Relaxed structures from a DFT study of Ta(C2H4)Br4 adsorbed on Al-terminated Al3Ta(110)

They can include metastable forms and reference structures, such as a clean host or a free molecule. Learned potentials proposed many of the starting structures, and made any amorphous part.

A slab (Al66Br4C2H4Ta19), relaxed in rev-vdW-DF2 with the first 48 atoms held:
95
Lattice="10.8783 0 0 -2.7196 12.8247 0 0 0 25" pbc="T T F"
Al 1.36 2.138 6
Al 4.079 2.138 6
Al 6.799 2.138 6
Al 9.518 2.138 6
Al -1.36 6.412 6
Al 1.36 6.412 6
Al 4.079 6.412 6
Al 6.799 6.412 6
Al -1.36 10.687 6
Al 1.36 10.687 6
Al 4.079 10.687 6
Al 6.799 10.687 6
Al 0 0 7.36
Ta 2.72 0 7.36
Al 5.439 0 7.36
Ta 8.159 0 7.36
Ta 0 4.275 7.36
Al 2.72 4.275 7.36
Ta 5.439 4.275 7.36
Al 8.159 4.275 7.36
Al 0 8.55 7.36
Ta 2.72 8.55 7.36
Al 5.439 8.55 7.36
Ta 8.159 8.55 7.36
Al 1.36 2.138 8.72
Al 4.079 2.138 8.72
Al 6.799 2.138 8.72
Al 9.518 2.138 8.72
Al -1.36 6.412 8.72
Al 1.36 6.412 8.72
Al 4.079 6.412 8.72
Al 6.799 6.412 8.72
Al -1.36 10.687 8.72
Al 1.36 10.687 8.72
Al 4.079 10.687 8.72
Al 6.799 10.687 8.72
Ta 0 0 10.079
Al 2.72 0 10.079
Ta 5.439 0 10.079
Al 8.159 0 10.079
Al 0 4.275 10.079
Ta 2.72 4.275 10.079
Al 5.439 4.275 10.079
Ta 8.159 4.275 10.079
Ta 0 8.55 10.079
Al 2.72 8.55 10.079
Ta 5.439 8.55 10.079
Al 8.159 8.55 10.079
Al 1.355 2.135 11.412
Al 4.072 2.138 11.435
Al 6.799 2.14 11.407
Al 9.522 2.138 11.43
Al 1.362 6.417 11.419
Al 4.083 6.409 11.417
Al 6.798 6.404 11.415
Al 9.515 6.415 11.414
Al -1.362 10.7 11.428
Al 1.36 10.695 11.434
Al 4.076 10.676 11.39
Al 6.794 10.677 11.387
Ta 5.438 12.81 12.741
Ta -0.006 4.256 12.776
Ta 5.45 4.251 12.781
Ta 2.723 8.563 12.795
Ta 8.149 8.562 12.765
Ta 2.68 0.041 12.904
Al 2.742 4.258 12.948
Al 2.733 12.797 12.916
Al 8.116 12.807 12.949
Al 8.159 4.26 13.022
Al 5.437 8.519 12.992
Al 0.004 8.586 13.049
Al 6.828 2.107 14.034
Al 6.799 6.406 14.048
Al 4.107 10.681 14.01
Al 6.77 10.669 14.012
Al 1.302 2.289 14.128
Al -1.358 6.416 14.052
Al 1.352 6.404 14.06
Al 4.075 6.399 14.065
Al -1.39 10.656 14.142
Al 4.17 2.025 14.164
Al 9.487 2.086 14.152
Al 1.399 10.742 14.164
H 2.008 3.604 15.676
Ta 2.309 0.39 15.838
H 4.266 3.058 15.868
C 2.171 2.655 16.226
Br 10.439 0.852 16.292
C 3.599 2.267 16.286
Br 1.856 11.746 16.418
Br -1.412 10.698 16.549
H 1.597 2.698 17.155
H 4.034 1.996 17.252
Br 2.29 0.404 18.478

A slab (Al66Br4C2H4Ta19), relaxed in rev-vdW-DF2 with the first 48 atoms held:
95
Lattice="10.8783 0 0 -2.7196 12.8247 0 0 0 25" pbc="T T F"
Al 1.36 2.138 6
Al 4.079 2.138 6
Al 6.799 2.138 6
Al 9.518 2.138 6
Al -1.36 6.412 6
Al 1.36 6.412 6
Al 4.079 6.412 6
Al 6.799 6.412 6
Al -1.36 10.687 6
Al 1.36 10.687 6
Al 4.079 10.687 6
Al 6.799 10.687 6
Al 0 0 7.36
Ta 2.72 0 7.36
Al 5.439 0 7.36
Ta 8.159 0 7.36
Ta 0 4.275 7.36
Al 2.72 4.275 7.36
Ta 5.439 4.275 7.36
Al 8.159 4.275 7.36
Al 0 8.55 7.36
Ta 2.72 8.55 7.36
Al 5.439 8.55 7.36
Ta 8.159 8.55 7.36
Al 1.36 2.138 8.72
Al 4.079 2.138 8.72
Al 6.799 2.138 8.72
Al 9.518 2.138 8.72
Al -1.36 6.412 8.72
Al 1.36 6.412 8.72
Al 4.079 6.412 8.72
Al 6.799 6.412 8.72
Al -1.36 10.687 8.72
Al 1.36 10.687 8.72
Al 4.079 10.687 8.72
Al 6.799 10.687 8.72
Ta 0 0 10.079
Al 2.72 0 10.079
Ta 5.439 0 10.079
Al 8.159 0 10.079
Al 0 4.275 10.079
Ta 2.72 4.275 10.079
Al 5.439 4.275 10.079
Ta 8.159 4.275 10.079
Ta 0 8.55 10.079
Al 2.72 8.55 10.079
Ta 5.439 8.55 10.079
Al 8.159 8.55 10.079
Al 1.36 2.131 11.415
Al 4.08 2.135 11.413
Al 6.797 2.145 11.413
Al 9.517 2.14 11.414
Al 1.357 6.408 11.388
Al 4.081 6.406 11.379
Al 6.798 6.425 11.445
Al 9.514 6.419 11.422
Al -1.362 10.675 11.428
Al 1.355 10.69 11.389
Al 4.079 10.694 11.396
Al 6.8 10.679 11.433
Ta 8.148 0.002 12.763
Ta 0.01 4.283 12.767
Ta 5.435 4.294 12.773
Ta 2.721 8.551 12.765
Ta 0.005 12.798 12.77
Al 0.009 8.546 12.947
Ta 8.142 8.555 12.919
Al 5.436 0.025 12.989
Al 2.721 4.238 12.986
Al 8.164 4.303 13.027
Al 5.419 8.552 13.009
Al 8.159 12.803 13.015
Al 1.391 6.396 14.007
Al 4.047 6.396 13.974
Al 1.387 10.698 14.022
Al 4.051 10.71 14.015
Al 1.363 2.128 14.058
Al 4.077 2.133 14.053
Al 6.8 2.142 14.052
Al 9.523 2.139 14.053
Al -1.309 6.395 14.123
Al -1.323 10.683 14.137
Al 6.747 10.745 14.15
Al 6.804 6.386 14.191
H 4.999 8.206 15.826
H 5.85 5.849 15.955
Ta 7.85 8.441 15.992
C 6.458 6.673 16.385
Br -0.723 10.102 16.431
Br -1.117 6.511 16.526
C 5.793 7.978 16.554
Br 6.819 10.926 16.566
H 6.965 6.241 17.256
H 5.532 8.314 17.561
Br 8.134 8.5 18.599

A slab (Al66Br4C2H4Ta19), relaxed in rev-vdW-DF2 with the first 48 atoms held:
95
Lattice="10.8783 0 0 -2.7196 12.8247 0 0 0 25" pbc="T T F"
Al 1.36 2.138 6
Al 4.079 2.138 6
Al 6.799 2.138 6
Al 9.518 2.138 6
Al -1.36 6.412 6
Al 1.36 6.412 6
Al 4.079 6.412 6
Al 6.799 6.412 6
Al -1.36 10.687 6
Al 1.36 10.687 6
Al 4.079 10.687 6
Al 6.799 10.687 6
Al 0 0 7.36
Ta 2.72 0 7.36
Al 5.439 0 7.36
Ta 8.159 0 7.36
Ta 0 4.275 7.36
Al 2.72 4.275 7.36
Ta 5.439 4.275 7.36
Al 8.159 4.275 7.36
Al 0 8.55 7.36
Ta 2.72 8.55 7.36
Al 5.439 8.55 7.36
Ta 8.159 8.55 7.36
Al 1.36 2.138 8.72
Al 4.079 2.138 8.72
Al 6.799 2.138 8.72
Al 9.518 2.138 8.72
Al -1.36 6.412 8.72
Al 1.36 6.412 8.72
Al 4.079 6.412 8.72
Al 6.799 6.412 8.72
Al -1.36 10.687 8.72
Al 1.36 10.687 8.72
Al 4.079 10.687 8.72
Al 6.799 10.687 8.72
Ta 0 0 10.079
Al 2.72 0 10.079
Ta 5.439 0 10.079
Al 8.159 0 10.079
Al 0 4.275 10.079
Ta 2.72 4.275 10.079
Al 5.439 4.275 10.079
Ta 8.159 4.275 10.079
Ta 0 8.55 10.079
Al 2.72 8.55 10.079
Ta 5.439 8.55 10.079
Al 8.159 8.55 10.079
Al 1.356 2.14 11.413
Al 4.081 2.142 11.419
Al 6.803 2.134 11.416
Al 9.518 2.129 11.415
Al 1.357 6.425 11.428
Al 4.08 6.42 11.434
Al 6.796 6.401 11.39
Al 9.514 6.403 11.387
Al -1.356 10.688 11.43
Al 1.355 10.685 11.411
Al 4.072 10.688 11.435
Al 6.799 10.69 11.408
Ta 8.158 8.535 12.741
Ta -0.01 4.287 12.765
Ta 5.442 4.289 12.795
Ta -0.006 12.806 12.776
Ta 5.449 12.8 12.781
Al -0.043 8.532 12.95
Al 5.452 8.522 12.916
Ta 2.68 8.591 12.903
Al 2.742 12.808 12.947
Al 8.156 4.244 12.992
Al 2.723 4.311 13.05
Al 8.158 12.81 13.021
Al 9.518 2.131 14.048
Al 6.826 6.406 14.011
Al 9.49 6.394 14.011
Al 6.828 10.656 14.035
Al 1.361 2.14 14.051
Al 4.071 2.129 14.059
Al 6.794 2.124 14.065
Al 1.33 6.382 14.141
Al 1.302 10.839 14.127
Al 4.118 6.466 14.165
Al -1.392 10.636 14.153
Al 4.17 10.572 14.164
H 2.009 12.154 15.671
Ta 2.305 8.94 15.837
H 4.265 11.605 15.869
C 2.168 11.206 16.223
Br -0.442 9.403 16.293
C 3.595 10.816 16.286
Br 4.572 7.468 16.418
Br 1.299 6.425 16.549
H 1.593 11.256 17.152
H 4.028 10.543 17.252
Br 2.287 8.953 18.476

A slab (Al66Br4C2H4Ta19), relaxed in rev-vdW-DF2 with the first 48 atoms held:
95
Lattice="10.8783 0 0 -2.7196 12.8247 0 0 0 25" pbc="T T F"
Al 1.36 2.138 6
Al 4.079 2.138 6
Al 6.799 2.138 6
Al 9.518 2.138 6
Al -1.36 6.412 6
Al 1.36 6.412 6
Al 4.079 6.412 6
Al 6.799 6.412 6
Al -1.36 10.687 6
Al 1.36 10.687 6
Al 4.079 10.687 6
Al 6.799 10.687 6
Al 0 0 7.36
Ta 2.72 0 7.36
Al 5.439 0 7.36
Ta 8.159 0 7.36
Ta 0 4.275 7.36
Al 2.72 4.275 7.36
Ta 5.439 4.275 7.36
Al 8.159 4.275 7.36
Al 0 8.55 7.36
Ta 2.72 8.55 7.36
Al 5.439 8.55 7.36
Ta 8.159 8.55 7.36
Al 1.36 2.138 8.72
Al 4.079 2.138 8.72
Al 6.799 2.138 8.72
Al 9.518 2.138 8.72
Al -1.36 6.412 8.72
Al 1.36 6.412 8.72
Al 4.079 6.412 8.72
Al 6.799 6.412 8.72
Al -1.36 10.687 8.72
Al 1.36 10.687 8.72
Al 4.079 10.687 8.72
Al 6.799 10.687 8.72
Ta 0 0 10.079
Al 2.72 0 10.079
Ta 5.439 0 10.079
Al 8.159 0 10.079
Al 0 4.275 10.079
Ta 2.72 4.275 10.079
Al 5.439 4.275 10.079
Ta 8.159 4.275 10.079
Ta 0 8.55 10.079
Al 2.72 8.55 10.079
Ta 5.439 8.55 10.079
Al 8.159 8.55 10.079
Al 1.358 2.144 11.379
Al 4.082 2.142 11.388
Al 6.803 2.131 11.422
Al 9.519 2.124 11.445
Al -1.358 6.405 11.413
Al 1.359 6.415 11.413
Al 4.079 6.419 11.415
Al 6.8 6.41 11.414
Al -1.359 10.681 11.396
Al 1.364 10.684 11.389
Al 4.081 10.699 11.427
Al 6.798 10.696 11.433
Ta 2.719 -0.001 12.765
Ta 0.004 4.255 12.773
Ta 5.429 4.267 12.767
Ta 8.169 8.548 12.763
Ta 2.715 8.576 12.769
Al 5.43 0.004 12.947
Ta 5.456 12.82 12.919
Al 8.153 4.247 13.027
Al 2.718 4.311 12.986
Al 0.002 8.525 12.99
Al 5.439 8.571 13.015
Al -2.699 12.823 13.009
Al 1.393 2.154 13.975
Al 4.048 2.154 14.006
Al -1.332 10.664 14.016
Al 1.332 10.676 14.023
Al 6.748 2.155 14.123
Al 1.362 6.417 14.053
Al 4.076 6.422 14.058
Al 6.794 6.411 14.053
Al 9.517 6.408 14.052
Al 4.042 10.691 14.136
Al 9.513 2.163 14.191
Al 6.85 10.63 14.15
H 0.438 0.344 15.829
Ta 8.465 0.11 15.991
H -0.414 2.7 15.958
C 9.856 1.877 16.386
Br 3.438 11.27 16.429
Br 6.551 2.038 16.526
C 10.521 0.572 16.556
Br 6.776 10.45 16.566
H 9.342 2.305 17.255
H 10.779 0.238 17.564
Br 8.177 0.048 18.598

A slab (Al66Br4C2H4Ta19), relaxed in rev-vdW-DF2 with the first 48 atoms held:
95
Lattice="10.8783 0 0 -2.7196 12.8247 0 0 0 25" pbc="T T F"
Al 1.36 2.138 6
Al 4.079 2.138 6
Al 6.799 2.138 6
Al 9.518 2.138 6
Al -1.36 6.412 6
Al 1.36 6.412 6
Al 4.079 6.412 6
Al 6.799 6.412 6
Al -1.36 10.687 6
Al 1.36 10.687 6
Al 4.079 10.687 6
Al 6.799 10.687 6
Al 0 0 7.36
Ta 2.72 0 7.36
Al 5.439 0 7.36
Ta 8.159 0 7.36
Ta 0 4.275 7.36
Al 2.72 4.275 7.36
Ta 5.439 4.275 7.36
Al 8.159 4.275 7.36
Al 0 8.55 7.36
Ta 2.72 8.55 7.36
Al 5.439 8.55 7.36
Ta 8.159 8.55 7.36
Al 1.36 2.138 8.72
Al 4.079 2.138 8.72
Al 6.799 2.138 8.72
Al 9.518 2.138 8.72
Al -1.36 6.412 8.72
Al 1.36 6.412 8.72
Al 4.079 6.412 8.72
Al 6.799 6.412 8.72
Al -1.36 10.687 8.72
Al 1.36 10.687 8.72
Al 4.079 10.687 8.72
Al 6.799 10.687 8.72
Ta 0 0 10.079
Al 2.72 0 10.079
Ta 5.439 0 10.079
Al 8.159 0 10.079
Al 0 4.275 10.079
Ta 2.72 4.275 10.079
Al 5.439 4.275 10.079
Ta 8.159 4.275 10.079
Ta 0 8.55 10.079
Al 2.72 8.55 10.079
Ta 5.439 8.55 10.079
Al 8.159 8.55 10.079
Al 1.357 2.14 11.417
Al 4.081 2.133 11.419
Al 6.803 2.135 11.419
Al 9.517 2.141 11.417
Al -1.358 6.406 11.411
Al 1.362 6.413 11.427
Al 4.077 6.412 11.427
Al 6.797 6.406 11.412
Al -1.358 10.697 11.402
Al 1.36 10.684 11.431
Al 4.079 10.684 11.431
Al 6.798 10.696 11.4
Ta 8.159 8.55 12.741
Ta -0.004 4.307 12.789
Ta 5.443 4.294 12.796
Ta -0.004 12.814 12.793
Ta 5.444 12.803 12.785
Al -0.032 8.548 12.909
Al 5.472 8.545 12.911
Ta 2.72 8.553 12.89
Al 0 0.012 13.002
Al 2.72 4.294 12.951
Al 8.16 4.28 13.019
Al 2.72 12.76 13.006
Al -1.391 10.678 14.036
Al 6.832 10.676 14.035
Al 4.083 2.141 14.062
Al 6.799 2.131 14.057
Al 9.52 2.143 14.055
Al 1.357 2.154 14.062
Al 1.307 6.415 14.144
Al 4.135 6.411 14.145
Al 6.824 6.445 14.077
Al 9.496 6.447 14.076
Al 1.279 10.646 14.173
Al 4.161 10.643 14.17
Ta 2.723 8.75 15.816
H 1.56 11.811 15.86
H 3.885 11.809 15.857
Br 2.726 5.871 16.263
Br 0.125 8.1 16.331
Br 5.322 8.107 16.332
C 1.978 10.877 16.295
C 3.467 10.877 16.295
H 1.455 10.702 17.24
H 3.99 10.704 17.24
Br 2.722 8.579 18.448
